Relaxed structures from a DFT study of interstitial O near the interface of amorphous HfO2 on amorphous SiO2

They can include metastable forms and reference structures, such as a clean host or a free molecule. Learned potentials proposed many of the starting structures, and made any amorphous part.

A periodic cell (Hf40O151Si35, charge +1, net moment 1 μB), relaxed in r2SCAN:
226
Lattice="11 0 0 0 11 0 0 0 24.3671" pbc="T T T"
O 7.054 3.661 0.037
Si 8.019 2.348 0.171
Hf 8.063 7.348 0.192
Hf 3.371 10.808 0.174
O 1.317 3.23 0.518
O 4.88 5.42 0.633
O 0.955 8.684 0.773
O 7.032 1.246 0.895
Hf 4.385 7.701 0.99
O 9.324 2.78 1.078
O 1.686 0.307 1.212
Hf 10.587 4.58 1.164
O 6.297 8.037 1.265
O 9.051 8.693 1.42
O 8.723 5.786 1.478
Hf 7.273 10.106 1.478
Hf 10.858 10.459 1.468
O 3.983 0.959 1.829
O 3.596 9.341 1.859
O 9.005 0.144 1.998
Hf 2.211 2.112 2.12
O 0.641 5.852 2.271
O 3.386 6.73 2.414
O 4.118 3.415 2.532
Hf 5.639 1.986 2.699
O 0.144 1.328 2.847
O 5.838 10.843 2.924
O 7.372 3.02 2.955
Hf 9.227 1.886 3.128
O 0.164 9.201 3.079
O 9.805 4.114 3.236
Hf 7.898 4.977 3.248
Hf 1.564 7.656 3.168
O 7.523 9.169 3.308
O 1.438 3.436 3.415
Hf 9.308 8.316 3.446
Hf 3.738 10.493 3.513
O 5.974 5.527 3.629
Hf 4.004 5.135 3.686
O 2.522 1.019 3.928
Hf 0.378 4.996 4.34
O 8.339 6.687 4.336
O 8.17 0.611 4.377
O 10.901 7.112 4.386
O 2.768 8.777 4.38
O 5.321 1.724 4.618
O 2.181 5.996 4.562
Hf 6.665 10.12 4.866
Hf 1.121 1.974 5.051
O 10.01 2.319 5.162
O 4.675 10.208 5.228
O 3.869 3.906 5.303
O 9.252 9.111 5.342
O 7.653 4.438 5.436
O 6.134 8.185 5.439
O 4.469 6.307 5.562
O 0.291 0.162 5.728
Hf 6.538 6.24 5.729
O 1.275 3.893 5.823
O 10.177 5.31 6.031
Hf 9.203 0.33 6.095
Hf 4.102 8.388 6.121
Hf 9.834 7.31 6.233
Hf 4.452 2.237 6.357
O 2.43 1.665 6.63
Hf 9.093 3.617 6.589
Hf 2.751 5.171 6.588
O 7.289 10.658 6.707
O 8.052 6.821 7.066
O 0.471 8.037 7.126
O 8.38 1.836 7.152
O 2.774 9.742 7.327
Hf 0.816 10.076 7.291
O 3.14 7.042 7.432
O 4.888 0.587 7.527
O 5.931 2.913 7.586
O 9.783 10.321 7.788
O 3.435 3.705 7.924
O 5.077 8.757 7.872
O 10.995 3.061 7.986
O 1.263 5.505 8.031
O 5.845 5.791 8.037
Hf 6.766 0.999 8.236
Hf 1.825 2.262 8.526
O 8.792 4.261 8.482
O 0.875 0.49 8.723
Hf 1.677 7.41 8.804
Hf 4.029 10.353 8.938
Hf 7.798 6.06 8.956
Hf 5.116 4.028 9.238
Hf 10.819 4.639 9.231
O 9.803 6.513 9.232
Hf 4.906 7.385 9.324
O 3.334 1.286 9.493
O 3.189 8.501 9.648
O 0.434 8.952 9.563
O 6.093 10.46 9.583
O 8.432 1.151 9.653
O 6.937 7.623 9.796
Hf 10.068 10.834 9.758
O 3.8 5.798 9.903
O 5.968 2.223 10.042
O 6.867 4.658 10.19
O 1.384 3.539 10.264
O 1.073 6.275 10.499
Hf 7.968 2.939 10.588
O 9.06 9.281 10.657
O 9.839 3.72 10.89
Hf 10.413 7.692 10.888
O 3.991 3.649 11
Hf 7.048 9.367 10.999
O 10.818 0.913 11.177
O 5.121 8.333 11.279
O 3.894 10.588 11.252
Hf 4.194 1.673 11.389
Hf 2.597 5.075 11.449
Hf 0.269 2.634 11.904
O 8.979 6.643 11.88
Si 4.181 9.308 12.196
O 7.348 10.91 12.154
O 2.369 1.894 12.327
O 7.843 2.459 12.449
O 0.359 7.927 12.567
O 5.428 1.568 12.905
O 1.055 4.368 12.961
O 3.495 5.918 12.992
O 7.27 8.214 12.969
O 2.931 8.698 13.015
Si 6.996 1.2 13.051
Si 8.403 7.057 13.31
O 5.225 9.745 13.395
Si 1.86 1.442 13.837
O 0.336 1.938 13.786
O 1.989 10.871 14
O 7.717 5.861 14.146
Si 0.068 7.632 14.119
Si 6.173 8.674 14.142
O 9.671 4.181 14.245
O 9.461 7.799 14.297
Si 0.267 4.588 14.415
Si 4.332 6.048 14.362
O 5.369 7.314 14.403
Si 2.314 9.361 14.376
O 7.443 0.917 14.579
O 5.077 4.619 14.591
O 0.456 6.169 14.644
O 2.818 2.181 14.884
O 0.974 8.675 14.944
Si 8.421 4.767 15.124
O 7.054 9.381 15.3
O 3.406 9.31 15.568
O 7.242 3.812 15.73
O 3.484 6.3 15.741
O 0.724 3.901 15.804
Si 7.666 10.851 15.751
Si 5.624 3.915 15.953
O 4.97 2.461 16.265
O 9.212 10.896 16.266
Si 3.418 2.016 16.373
O 9.145 5.462 16.392
O 0.319 1.441 16.841
O 3.123 0.53 16.905
Si 3.367 9.956 17.046
O 6.822 0.278 17.054
Si 0.912 2.957 17.097
O 5.091 4.83 17.207
Si 4.234 6.22 17.184
O 2.515 2.938 17.359
O 5.373 7.351 17.412
Si 10.029 0.653 17.454
O 4.763 9.824 17.772
Si 8.976 5.716 17.968
O 2.352 9.109 17.981
O 9.164 1.802 18.24
O 7.696 6.599 18.243
Si 6.17 10.388 18.209
O 3.14 6.522 18.346
O 0.176 3.481 18.451
O 10.272 6.498 18.518
Si 6.478 7.535 18.577
O 7.024 9.059 18.582
O 10.415 10.582 18.617
O 8.722 4.334 18.76
Si 9.709 3.103 19.048
Si 2.608 7.906 19.041
O 5.99 0.302 19.509
O 1.248 7.603 19.799
Si 10.705 7.205 19.894
O 5.902 7.092 20.04
Si 9.906 10.167 20.103
O 3.656 8.401 20.201
O 9.858 8.555 20.202
O 8.444 10.77 20.425
Si 7.047 0.524 20.688
O 9.72 2.869 20.668
O 7.237 2.111 20.829
O 10.527 6.149 21.121
Si 4.746 7.574 21.054
O 10.916 10.786 21.216
Si 8.418 2.858 21.632
O 3.934 6.272 21.67
O 7.878 4.343 22.008
O 6.368 10.958 22.033
O 5.439 8.471 22.226
O 0.935 1.777 22.624
O 2.584 4.018 22.629
O 5.26 4.178 22.569
Si 3.881 4.97 22.597
Si 0.407 0.224 22.679
Si 10.664 6.525 22.689
O 1.019 7.464 22.767
O 8.61 2.046 23.041
Si 6.18 9.704 22.994
O 1.728 10.201 23.032
Si 6.738 4.617 23.129
O 9.4 7.375 23.159
Si 1.99 2.699 23.447
O 6.73 6.154 23.567
O 10.772 5.257 23.7
Si 1.624 8.622 23.682
O 3.212 1.717 23.841
O 7.538 9.309 23.78
O 3.239 8.522 23.861
O 10.434 10.907 23.901
O 3.868 5.801 24.172
O 5.302 10.217 24.278

A periodic cell (Hf40O151Si35, charge +2), relaxed in r2SCAN:
226
Lattice="11 0 0 0 11 0 0 0 24.3671" pbc="T T T"
O 6.929 3.631 0.068
Hf 8.004 7.311 0.144
Si 7.942 2.353 0.171
Hf 3.309 10.583 0.212
O 1.163 3.355 0.616
O 0.851 8.776 0.595
O 7.006 1.214 0.932
Hf 4.354 7.554 0.89
O 1.647 0.423 1.058
O 9.248 2.797 1.082
Hf 10.488 4.634 1.144
O 6.261 7.952 1.282
O 9.021 8.662 1.404
Hf 10.856 10.47 1.373
O 8.681 5.776 1.484
Hf 7.252 10.03 1.47
O 3.96 0.862 1.825
O 3.389 9.219 1.911
O 9.012 0.111 1.985
Hf 2.255 2.115 2.071
O 0.604 5.859 2.289
O 4.118 3.36 2.541
O 3.443 6.671 2.463
Hf 5.635 1.928 2.652
O 0.15 1.355 2.854
O 5.813 10.766 2.927
O 7.345 2.996 2.986
O 0.22 9.169 2.989
Hf 9.202 1.859 3.092
O 9.798 4.093 3.237
Hf 7.883 4.958 3.24
Hf 1.646 7.656 3.188
O 7.539 9.122 3.311
Hf 9.35 8.298 3.394
O 1.471 3.396 3.511
Hf 3.74 10.438 3.501
Hf 4.017 5.093 3.678
O 5.975 5.501 3.663
O 2.496 0.951 3.874
Hf 0.353 5.013 4.298
O 8.382 6.662 4.322
O 8.148 0.583 4.365
O 10.943 7.133 4.398
O 2.769 8.738 4.474
O 5.301 1.683 4.589
O 2.19 5.946 4.578
Hf 6.671 10.08 4.849
Hf 1.095 1.876 5.007
O 10.001 2.266 5.152
O 4.679 10.186 5.242
O 3.834 3.868 5.319
O 9.255 9.102 5.319
O 7.656 4.423 5.446
O 6.138 8.157 5.458
O 4.471 6.274 5.586
O 0.284 0.091 5.705
Hf 6.545 6.211 5.741
O 1.266 3.853 5.821
O 10.199 5.285 6
Hf 9.198 0.298 6.072
Hf 4.122 8.371 6.139
Hf 9.841 7.31 6.197
Hf 4.449 2.19 6.32
O 2.43 1.625 6.594
Hf 9.101 3.588 6.562
Hf 2.793 5.185 6.595
O 7.285 10.637 6.706
O 8.078 6.796 7.057
O 0.471 8.022 7.125
O 8.395 1.812 7.156
Hf 0.809 10.055 7.306
O 2.765 9.712 7.384
O 4.891 0.557 7.541
O 3.187 7.024 7.474
O 5.922 2.869 7.571
O 0.058 3.116 7.821
O 9.775 10.304 7.785
O 3.438 3.684 7.92
O 5.089 8.75 7.904
O 1.273 5.511 7.995
O 5.866 5.767 8.023
Hf 6.781 0.977 8.244
Hf 1.866 2.244 8.507
O 8.84 4.246 8.459
O 0.829 0.527 8.702
Hf 1.686 7.412 8.802
Hf 7.815 6.042 8.945
Hf 4.048 10.306 8.972
Hf 5.124 4.004 9.235
Hf 10.834 4.651 9.215
O 9.817 6.495 9.247
Hf 4.923 7.351 9.34
O 3.345 1.257 9.47
O 0.447 8.955 9.554
O 6.119 10.445 9.598
O 8.442 1.145 9.653
O 3.201 8.462 9.68
O 6.957 7.598 9.798
Hf 10.058 10.824 9.765
O 3.832 5.757 9.903
O 5.974 2.204 10.034
O 1.374 3.502 10.211
O 6.885 4.633 10.169
O 1.082 6.244 10.473
Hf 7.975 2.922 10.601
O 9.068 9.264 10.662
O 9.856 3.695 10.853
Hf 10.419 7.684 10.898
O 3.987 3.615 10.986
Hf 7.063 9.344 11.029
O 10.819 0.883 11.187
O 3.903 10.565 11.239
O 5.139 8.313 11.277
Hf 4.201 1.65 11.396
Hf 2.61 5.051 11.454
Hf 0.279 2.612 11.896
O 8.992 6.648 11.893
O 7.371 10.915 12.149
Si 4.195 9.287 12.197
O 2.371 1.881 12.314
O 7.848 2.457 12.46
O 0.388 7.916 12.557
O 5.434 1.559 12.895
O 1.064 4.349 12.942
O 3.517 5.91 12.961
O 7.29 8.223 12.992
O 2.951 8.683 13.017
Si 7.004 1.193 13.062
Si 8.423 7.062 13.332
O 5.25 9.745 13.373
Si 1.87 1.434 13.837
O 0.341 1.923 13.775
O 2.008 10.863 13.978
Si 0.095 7.629 14.116
O 9.677 4.177 14.22
O 7.736 5.872 14.168
Si 6.18 8.68 14.16
Si 4.341 6.045 14.345
O 9.492 7.811 14.297
Si 0.272 4.579 14.408
O 5.371 7.318 14.389
Si 2.34 9.358 14.379
O 7.417 0.919 14.593
O 5.092 4.621 14.57
O 0.478 6.159 14.615
O 2.822 2.19 14.873
O 1 8.669 14.939
Si 8.439 4.76 15.131
O 7.04 9.398 15.323
O 3.438 9.326 15.56
O 7.247 3.819 15.732
O 3.461 6.293 15.699
O 0.724 3.898 15.796
Si 7.645 10.872 15.786
Si 5.627 3.929 15.947
O 4.961 2.479 16.261
O 9.191 10.943 16.283
Si 3.409 2.031 16.374
O 9.201 5.426 16.39
O 3.106 0.54 16.887
O 0.299 1.47 16.863
Si 3.361 9.969 17.045
O 6.804 0.306 17.09
Si 0.899 2.981 17.116
O 5.082 4.859 17.181
Si 4.19 6.228 17.157
O 2.506 2.954 17.356
O 5.292 7.396 17.387
Si 9.999 0.701 17.479
O 4.749 9.856 17.785
Si 8.946 5.761 17.945
O 2.332 9.108 17.945
O 7.592 6.566 18.072
Si 6.163 10.389 18.237
O 9.147 1.861 18.263
O 3.084 6.513 18.304
O 0.165 3.522 18.466
O 10.165 6.653 18.496
Si 6.439 7.54 18.526
O 7.029 9.05 18.533
O 10.365 10.62 18.634
O 8.729 4.41 18.793
Si 2.589 7.906 19.013
Si 9.694 3.161 19.077
O 5.969 0.236 19.576
O 1.231 7.601 19.773
Si 10.676 7.268 19.889
O 5.904 7.111 20.001
O 3.659 8.414 20.138
Si 9.903 10.251 20.144
O 9.919 8.644 20.303
O 8.421 10.779 20.496
O 9.664 2.929 20.7
Si 7.014 0.522 20.751
O 7.19 2.113 20.82
Si 4.736 7.585 21.018
O 10.456 6.158 21.064
O 10.923 10.987 21.182
Si 8.337 2.889 21.639
O 3.929 6.341 21.664
O 7.749 4.341 22.037
O 6.353 0.004 22.131
O 5.433 8.508 22.177
O 5.104 4.229 22.643
Si 10.619 6.505 22.634
Si 0.455 0.329 22.654
O 1.086 1.859 22.701
O 2.438 4.292 22.679
O 0.997 7.419 22.681
Si 3.818 5.208 22.815
O 1.712 10.211 22.925
O 8.541 2.069 23.048
Si 6.151 9.692 23.013
Si 6.594 4.604 23.154
O 9.386 7.369 23.151
O 3.779 1.321 23.513
Si 1.833 3.046 23.496
Si 1.565 8.625 23.54
O 10.71 5.231 23.649
O 6.677 6.13 23.619
O 10.441 0.034 23.849
O 3.175 8.541 23.835
O 7.519 9.282 23.787
O 3.185 2.353 24.274
O 3.874 5.911 24.264
O 5.283 10.074 24.36

A periodic cell (Hf40O151Si35, charge +2), relaxed in r2SCAN:
226
Lattice="11 0 0 0 11 0 0 0 24.3671" pbc="T T T"
O 7.067 3.704 0.061
Si 8.008 2.374 0.169
Hf 8.056 7.382 0.154
Hf 3.353 10.761 0.216
O 1.23 3.253 0.563
O 0.916 8.669 0.734
O 4.863 5.465 0.752
O 7.025 1.272 0.908
Hf 4.392 7.63 0.976
O 9.313 2.797 1.085
Hf 10.561 4.601 1.141
O 6.29 8.069 1.246
O 1.665 0.251 1.285
O 9.059 8.725 1.408
Hf 10.827 10.407 1.428
O 8.708 5.829 1.482
Hf 7.26 10.118 1.467
O 3.978 0.924 1.873
O 3.597 9.32 1.87
O 9.005 0.159 1.995
Hf 2.214 2.087 2.094
O 0.63 5.838 2.296
O 4.076 3.39 2.536
O 3.358 6.759 2.466
Hf 5.634 1.982 2.685
O 0.15 1.381 2.891
O 5.85 10.848 2.937
O 7.361 3.024 2.969
Hf 9.214 1.892 3.121
O 0.155 9.184 3.076
O 9.787 4.121 3.235
Hf 7.88 4.986 3.209
Hf 1.566 7.66 3.2
O 7.519 9.155 3.295
Hf 9.297 8.296 3.426
O 1.447 3.409 3.488
Hf 3.739 10.479 3.512
Hf 3.994 5.138 3.645
O 5.959 5.524 3.627
O 2.512 0.995 3.928
Hf 0.347 5.001 4.322
O 8.325 6.67 4.331
O 8.166 0.602 4.382
O 10.888 7.108 4.398
O 2.76 8.778 4.421
O 5.309 1.747 4.61
O 2.164 5.978 4.585
Hf 6.678 10.106 4.856
Hf 1.094 1.906 5.034
O 9.996 2.312 5.171
O 4.688 10.216 5.236
O 3.845 3.913 5.297
O 9.225 9.094 5.338
O 7.628 4.432 5.437
O 6.132 8.183 5.447
O 4.459 6.315 5.556
O 0.275 0.12 5.728
Hf 6.535 6.23 5.718
O 1.283 3.873 5.829
O 10.184 5.29 6.025
Hf 9.195 0.321 6.098
Hf 4.112 8.401 6.122
Hf 9.834 7.312 6.23
Hf 4.441 2.24 6.341
O 2.429 1.653 6.617
Hf 9.065 3.614 6.571
Hf 2.794 5.209 6.585
O 7.282 10.657 6.715
O 8.055 6.8 7.055
O 0.48 8.035 7.116
O 8.387 1.829 7.168
Hf 0.808 10.07 7.32
O 2.766 9.741 7.358
O 4.885 0.59 7.534
O 3.192 7.046 7.469
O 5.925 2.902 7.584
O 9.771 10.309 7.795
O 0.043 3.118 7.859
O 3.444 3.708 7.913
O 5.081 8.777 7.885
O 1.277 5.522 7.993
O 5.848 5.784 8.033
Hf 6.768 1.001 8.249
Hf 1.854 2.264 8.518
O 8.819 4.255 8.477
O 0.833 0.536 8.718
Hf 1.686 7.418 8.8
Hf 7.804 6.059 8.95
Hf 4.04 10.337 8.96
Hf 5.116 4.03 9.246
Hf 10.831 4.663 9.212
O 9.817 6.522 9.203
Hf 4.91 7.374 9.319
O 3.345 1.283 9.48
O 0.446 8.964 9.546
O 6.104 10.466 9.59
O 8.437 1.164 9.657
O 3.193 8.495 9.662
O 6.944 7.626 9.777
Hf 10.05 10.846 9.772
O 3.814 5.787 9.91
O 5.97 2.226 10.042
O 1.378 3.526 10.224
O 6.874 4.659 10.182
O 1.07 6.255 10.467
Hf 7.976 2.948 10.596
O 9.063 9.277 10.656
O 9.858 3.716 10.858
Hf 10.413 7.694 10.876
O 3.987 3.64 11.001
Hf 7.052 9.357 11.013
O 10.815 0.898 11.197
O 3.904 10.586 11.244
O 5.126 8.327 11.264
Hf 4.207 1.669 11.402
Hf 2.605 5.072 11.464
O 8.974 6.637 11.839
Hf 0.28 2.629 11.899
O 7.368 10.919 12.137
Si 4.188 9.3 12.191
O 2.372 1.893 12.316
O 7.856 2.465 12.452
O 0.379 7.889 12.542
O 5.445 1.565 12.902
O 1.061 4.364 12.948
O 3.503 5.916 12.991
O 7.276 8.203 12.953
O 2.939 8.694 13.005
Si 7.017 1.198 13.054
Si 8.406 7.036 13.283
O 5.248 9.737 13.374
Si 1.869 1.44 13.835
O 0.345 1.942 13.779
O 2 10.868 13.977
O 7.718 5.838 14.108
Si 0.08 7.617 14.102
Si 6.187 8.665 14.139
O 9.682 4.182 14.238
O 9.471 7.776 14.259
Si 0.277 4.582 14.417
Si 4.341 6.042 14.368
O 5.379 7.309 14.397
Si 2.319 9.36 14.368
O 7.463 0.904 14.573
O 5.08 4.61 14.585
O 0.48 6.162 14.636
O 2.831 2.18 14.874
O 0.968 8.68 14.915
Si 8.421 4.764 15.113
O 7.077 9.371 15.285
O 3.409 9.304 15.556
O 7.247 3.803 15.713
O 3.492 6.298 15.742
Si 7.689 10.839 15.749
O 0.734 3.897 15.801
Si 5.63 3.907 15.949
O 4.979 2.45 16.257
O 9.234 10.891 16.258
Si 3.426 2.008 16.37
O 9.126 5.486 16.375
O 0.331 1.442 16.833
O 3.119 0.521 16.889
O 6.842 0.262 17.048
Si 3.371 9.948 17.04
Si 0.923 2.956 17.1
O 5.099 4.823 17.2
Si 4.234 6.209 17.192
O 2.527 2.936 17.351
O 5.364 7.345 17.435
Si 10.044 0.652 17.451
O 4.773 9.826 17.754
Si 8.965 5.719 17.958
O 2.363 9.094 17.973
O 9.178 1.797 18.238
Si 6.178 10.38 18.204
O 3.132 6.503 18.347
O 7.68 6.585 18.26
O 0.187 3.478 18.453
O 10.259 6.508 18.501
Si 6.47 7.527 18.602
O 7.02 9.051 18.597
O 10.432 10.582 18.612
O 8.729 4.327 18.734
Si 9.716 3.103 19.044
Si 2.607 7.892 19.039
O 5.998 0.309 19.492
O 1.239 7.599 19.786
Si 10.694 7.213 19.876
O 5.896 7.091 20.068
Si 9.915 10.178 20.096
O 3.646 8.385 20.207
O 9.858 8.567 20.199
O 8.457 10.789 20.422
Si 7.052 0.536 20.671
O 9.712 2.886 20.669
O 7.233 2.123 20.815
O 10.505 6.161 21.108
Si 4.734 7.572 21.077
O 10.935 10.795 21.207
Si 8.403 2.874 21.625
O 3.93 6.285 21.726
O 7.852 4.35 22.008
O 6.368 10.975 22.016
O 5.417 8.495 22.241
O 0.956 1.79 22.635
O 5.239 4.195 22.633
Si 0.422 0.239 22.666
O 2.574 4.03 22.69
Si 3.866 5.002 22.687
Si 10.666 6.55 22.667
O 1.042 7.461 22.732
O 8.593 2.065 23.042
Si 6.163 9.736 22.986
O 1.741 10.214 23.041
Si 6.727 4.642 23.14
O 9.429 7.433 23.156
Si 1.952 2.735 23.503
O 6.763 6.194 23.524
O 10.752 5.287 23.691
Si 1.625 8.618 23.66
O 7.525 9.341 23.777
O 3.235 8.532 23.888
O 10.44 10.927 23.885
O 3.127 1.767 24.052
O 3.801 5.794 24.244
O 5.296 10.28 24.268

A periodic cell (Hf40O151Si35, charge -1, net moment 1 μB), relaxed in r2SCAN:
226
Lattice="11 0 0 0 11 0 0 0 24.3671" pbc="T T T"
O 5.268 10.089 0.023
O 6.955 3.651 0.066
Si 7.952 2.362 0.188
Hf 8.014 7.31 0.182
O 0.69 8.793 0.534
O 1.096 3.353 0.599
O 7.006 1.226 0.934
Hf 4.291 7.692 0.915
O 1.694 0.347 1.076
O 9.257 2.802 1.084
Hf 10.557 4.659 1.176
O 6.228 7.964 1.291
O 8.986 8.645 1.446
Hf 10.895 10.492 1.383
O 8.678 5.776 1.497
Hf 7.272 10.027 1.512
O 4.019 0.846 1.788
O 9.019 0.114 1.993
Hf 2.269 2.119 1.996
O 3.196 9.05 2.103
O 0.635 5.905 2.299
O 4.202 3.351 2.54
O 3.479 6.605 2.451
Hf 5.661 1.917 2.677
O 0.172 1.359 2.843
O 5.806 10.741 2.921
O 7.369 3.002 2.981
O 0.235 9.166 2.988
Hf 9.242 1.865 3.08
O 9.834 4.113 3.242
Hf 7.918 4.951 3.246
Hf 1.738 7.69 3.208
O 1.535 3.455 3.395
Hf 9.393 8.307 3.423
O 7.57 9.152 3.363
Hf 3.709 10.432 3.443
Hf 4.044 5.067 3.674
O 6.009 5.503 3.667
O 2.558 1.002 3.851
Hf 0.424 5.013 4.313
O 8.377 6.674 4.34
O 8.165 0.605 4.362
O 10.952 7.124 4.423
O 5.397 1.643 4.633
O 2.238 5.962 4.592
O 2.676 8.741 4.629
Hf 1.154 1.983 4.945
Hf 6.645 10.126 4.856
O 10.027 2.296 5.143
O 4.646 10.161 5.191
O 3.915 3.865 5.34
O 9.338 9.11 5.338
O 7.678 4.419 5.459
O 6.158 8.188 5.467
O 0.318 0.16 5.639
O 4.508 6.283 5.594
Hf 6.574 6.241 5.692
O 1.299 3.866 5.815
Hf 9.229 0.32 6.047
O 10.215 5.291 6.025
Hf 4.128 8.361 6.143
Hf 9.867 7.298 6.211
Hf 4.488 2.178 6.325
O 2.458 1.624 6.58
Hf 9.133 3.598 6.558
Hf 2.78 5.147 6.578
O 7.321 10.637 6.7
O 8.414 1.815 7.144
O 8.079 6.795 7.067
O 0.488 8.032 7.156
Hf 0.865 10.071 7.171
O 2.802 9.702 7.384
O 4.915 0.542 7.538
O 3.188 7.005 7.481
O 5.947 2.869 7.591
O 9.85 10.31 7.747
O 3.443 3.676 7.943
O 5.106 8.742 7.915
O 0.03 3.032 8.002
O 1.275 5.504 8.034
O 5.851 5.757 8.078
Hf 6.806 0.961 8.219
Hf 1.857 2.231 8.466
O 8.829 4.238 8.468
O 0.931 0.438 8.654
Hf 1.696 7.412 8.806
Hf 7.811 6.018 8.94
Hf 4.047 10.327 8.953
Hf 5.138 3.993 9.226
Hf 10.848 4.619 9.223
O 9.804 6.478 9.281
Hf 4.925 7.355 9.337
O 3.348 1.269 9.497
O 8.462 1.098 9.645
O 0.442 8.931 9.623
O 6.131 10.438 9.6
O 3.209 8.473 9.691
Hf 10.144 10.769 9.712
O 6.962 7.577 9.825
O 3.818 5.771 9.926
O 5.988 2.186 10.051
O 6.904 4.604 10.186
O 1.414 3.531 10.265
O 1.093 6.266 10.511
Hf 7.998 2.885 10.572
O 9.08 9.259 10.655
O 9.858 3.692 10.888
Hf 10.421 7.659 10.907
O 4.02 3.63 11.008
Hf 7.079 9.346 10.994
O 10.877 0.9 11.111
O 5.152 8.318 11.302
O 3.911 10.573 11.257
Hf 4.218 1.66 11.374
Hf 2.615 5.053 11.433
Hf 0.298 2.612 11.871
O 8.993 6.639 11.95
Si 4.195 9.293 12.197
O 7.352 10.867 12.197
O 2.394 1.888 12.331
O 7.867 2.415 12.441
O 0.362 7.931 12.59
O 5.437 1.558 12.906
O 1.041 4.352 12.967
O 3.504 5.902 12.991
O 7.274 8.22 13.018
O 2.934 8.687 13.007
Si 7 1.179 13.059
Si 8.41 7.073 13.367
O 5.209 9.743 13.418
Si 1.864 1.438 13.829
O 0.336 1.917 13.762
O 1.99 10.865 13.994
Si 0.071 7.633 14.137
O 7.724 5.887 14.219
Si 6.163 8.684 14.169
O 9.653 4.17 14.269
O 9.47 7.827 14.345
Si 0.253 4.578 14.412
Si 4.33 6.044 14.362
O 5.36 7.316 14.427
Si 2.321 9.356 14.365
O 7.408 0.934 14.608
O 5.088 4.622 14.602
O 0.439 6.16 14.644
O 2.803 2.188 14.889
O 0.993 8.665 14.958
Si 8.427 4.771 15.17
O 7.022 9.408 15.338
O 3.416 9.318 15.551
O 3.454 6.284 15.726
O 7.236 3.829 15.779
O 0.718 3.909 15.81
Si 7.64 10.878 15.787
Si 5.613 3.925 15.975
O 4.947 2.47 16.28
O 9.197 10.936 16.269
Si 3.392 2.024 16.382
O 9.19 5.444 16.427
O 0.295 1.476 16.85
O 3.08 0.535 16.896
Si 3.357 9.963 17.029
O 6.839 0.312 17.118
Si 0.89 2.985 17.119
O 5.059 4.841 17.215
Si 4.176 6.216 17.184
O 2.495 2.951 17.37
O 5.274 7.378 17.433
Si 10 0.699 17.464
O 4.768 9.862 17.714
O 2.349 9.102 17.95
Si 8.938 5.765 17.983
O 7.583 6.565 18.117
O 9.142 1.86 18.238
Si 6.155 10.389 18.238
O 3.059 6.497 18.322
O 0.152 3.512 18.473
O 10.156 6.644 18.55
O 7.008 9.044 18.544
Si 6.422 7.535 18.563
O 10.389 10.626 18.615
O 8.713 4.397 18.801
Si 2.593 7.905 19.026
Si 9.678 3.147 19.081
O 5.902 0.225 19.575
O 1.224 7.628 19.771
Si 10.676 7.29 19.933
O 5.91 7.117 20.044
O 3.675 8.412 20.133
Si 9.878 10.28 20.123
O 9.916 8.676 20.297
O 8.367 10.781 20.351
Si 6.978 0.5 20.73
O 9.627 2.906 20.693
O 7.159 2.089 20.813
O 10.473 6.213 21.126
Si 4.721 7.575 21.053
O 10.798 0.076 21.186
Si 8.3 2.873 21.639
O 3.9 6.313 21.629
O 7.711 4.328 22.002
O 6.432 10.92 22.117
O 5.393 8.491 22.226
O 3.968 0.864 22.575
Si 0.367 0.415 22.659
O 1.012 1.928 22.664
O 5.095 4.269 22.697
Si 10.657 6.613 22.697
O 1.034 7.526 22.672
O 2.463 4.276 22.762
Si 3.798 5.236 22.851
O 1.6 10.298 22.869
O 8.513 2.069 23.044
Si 6.139 9.671 23.058
Si 6.6 4.621 23.163
O 9.389 7.452 23.17
Si 1.896 2.973 23.548
O 6.723 6.148 23.586
Si 1.542 8.766 23.562
O 10.742 5.35 23.71
O 7.506 9.271 23.824
O 10.385 0.137 23.882
O 3.137 8.774 23.889
O 3.858 6.07 24.223
Hf 3.416 0.013 24.26
O 3.099 2.177 24.297
